Relaxed point defects in LuTiSi (P4/nmm)

Each is one defect in a periodic cell, named by the atoms that it adds and removes. Nearby atoms may have rearranged, and its site needn't be the most stable one. Unless it was free, the lattice is the bulk crystal's, which may come from another functional.

One Lu vacancy (Lu15Si16Ti16), relaxed in PBEsol:
47
Lattice="0 -7.8567 7.3276 -7.8567 0 7.3276 -15.7133 -15.7133 14.6552" pbc="T T T"
Si -1 -1 1.805
Lu -4.937 -4.937 4.773
Lu -0.971 -4.922 4.798
Lu -4.922 -0.971 4.798
Ti -4.9 -6.875 7.327
Ti -6.875 -4.9 7.327
Ti -2.945 -4.909 7.323
Ti -4.909 -2.945 7.323
Si -8.834 -8.834 9.131
Si -4.915 -8.834 9.131
Si -8.834 -4.915 9.131
Si -4.915 -4.915 9.131
Lu -6.875 -6.875 9.888
Lu -12.779 -12.779 12.126
Lu -8.812 -12.794 12.101
Lu -12.794 -8.812 12.101
Lu -8.827 -8.827 12.126
Si -10.803 -10.803 12.839
Si -6.875 -10.796 12.839
Si -10.796 -6.875 12.839
Ti -12.763 -14.731 14.696
Ti -8.85 -14.731 14.655
Ti -14.731 -12.763 14.696
Ti -10.804 -12.765 14.65
Ti -12.765 -10.804 14.65
Ti -8.84 -10.802 14.65
Ti -14.731 -8.85 14.655
Ti -10.802 -8.84 14.65
Si -12.749 -16.714 16.461
Si -16.714 -12.749 16.461
Si -12.749 -12.749 16.461
Lu -10.792 -14.731 17.177
Lu -14.731 -10.792 17.177
Lu -10.803 -10.803 17.188
Lu -16.669 -16.669 19.428
Si -18.66 -18.66 20.167
Si -14.731 -18.666 20.166
Si -18.666 -14.731 20.166
Si -14.731 -14.731 20.262
Ti -16.699 -22.588 22.024
Ti -16.697 -18.661 21.978
Ti -22.588 -16.699 22.024
Ti -18.661 -16.697 21.978
Lu -18.67 -22.588 24.505
Lu -22.588 -18.67 24.505
Lu -18.66 -18.66 24.516
Si -22.588 -22.588 27.568

One Ti vacancy (Lu16Si16Ti15), relaxed in PBEsol:
47
Lattice="0 -7.8567 7.3276 -7.8567 0 7.3276 -15.7133 -15.7133 14.6552" pbc="T T T"
Lu -4.91 -4.902 4.801
Lu -1.001 -4.889 4.797
Lu -4.91 -0.923 4.791
Ti -4.91 -6.875 7.328
Ti -0.985 -6.875 7.313
Ti -6.87 -4.915 7.328
Ti -2.951 -4.915 7.328
Si -8.882 -8.824 9.109
Si -4.91 -8.843 9.145
Si -8.882 -4.925 9.109
Si -4.91 -4.906 9.145
Lu -6.883 -6.875 9.854
Lu -12.767 -12.827 12.118
Lu -8.82 -12.746 12.124
Lu -8.858 -8.86 12.124
Lu -12.767 -8.847 12.129
Si -10.799 -6.875 12.838
Si -6.947 -6.875 12.782
Si -10.817 -10.846 12.873
Si -6.86 -10.76 12.873
Ti -8.836 -14.731 14.641
Ti -14.632 -12.867 14.655
Ti -10.902 -12.867 14.655
Ti -12.767 -10.8 14.669
Ti -8.839 -10.803 14.655
Ti -14.726 -8.834 14.655
Ti -10.808 -8.834 14.655
Si -16.653 -16.681 16.437
Si -16.653 -12.781 16.437
Si -12.767 -16.767 16.528
Si -12.767 -12.695 16.528
Lu -14.672 -14.731 17.192
Lu -10.862 -14.731 17.192
Lu -14.752 -10.784 17.186
Lu -10.782 -10.784 17.186
Lu -16.677 -16.716 19.452
Si -18.588 -14.731 20.11
Si -14.717 -18.702 20.201
Si -18.674 -18.617 20.201
Si -14.736 -14.731 20.166
Ti -20.624 -18.663 21.997
Ti -16.695 -18.66 21.983
Ti -22.488 -16.596 21.983
Ti -18.759 -16.596 21.983
Lu -18.651 -22.588 24.509
Lu -22.609 -18.678 24.514
Lu -18.639 -18.678 24.514

One Si vacancy (Lu16Si15Ti16), relaxed in PBEsol:
47
Lattice="0 -7.8567 7.3276 -7.8567 0 7.3276 -15.7133 -15.7133 14.6552" pbc="T T T"
Si -0.986 -0.986 1.805
Lu -4.883 -4.883 4.797
Lu -0.985 -4.907 4.796
Lu -4.907 -0.985 4.796
Ti -4.921 -6.875 7.341
Ti -6.875 -4.921 7.341
Ti -2.957 -4.916 7.331
Ti -4.916 -2.957 7.331
Si -8.835 -8.835 9.147
Si -4.915 -8.835 9.147
Si -8.835 -4.915 9.147
Si -4.915 -4.915 9.147
Lu -6.875 -6.875 9.845
Lu -12.764 -12.764 12.123
Lu -8.867 -12.739 12.125
Lu -12.739 -8.867 12.125
Lu -8.842 -8.842 12.123
Si -6.875 -10.826 12.836
Si -10.826 -6.875 12.836
Si -10.803 -10.803 12.855
Ti -12.771 -14.731 14.656
Ti -8.828 -14.731 14.668
Ti -14.731 -12.771 14.656
Ti -10.793 -12.773 14.659
Ti -12.773 -10.793 14.659
Ti -8.833 -10.813 14.659
Ti -14.731 -8.828 14.668
Ti -10.813 -8.833 14.659
Si -12.763 -16.699 16.461
Si -16.699 -12.763 16.461
Si -12.763 -12.763 16.461
Lu -14.731 -14.731 17.176
Lu -10.812 -14.731 17.193
Lu -14.731 -10.812 17.193
Lu -10.803 -10.803 17.189
Lu -16.723 -16.723 19.453
Si -18.66 -18.66 20.183
Si -14.731 -18.637 20.164
Si -18.637 -14.731 20.164
Ti -16.692 -22.588 21.984
Ti -16.69 -18.649 21.986
Ti -22.588 -16.692 21.984
Ti -18.649 -16.69 21.986
Lu -18.65 -22.588 24.52
Lu -22.588 -18.65 24.52
Lu -18.66 -18.66 24.517
Si -22.588 -22.588 27.488
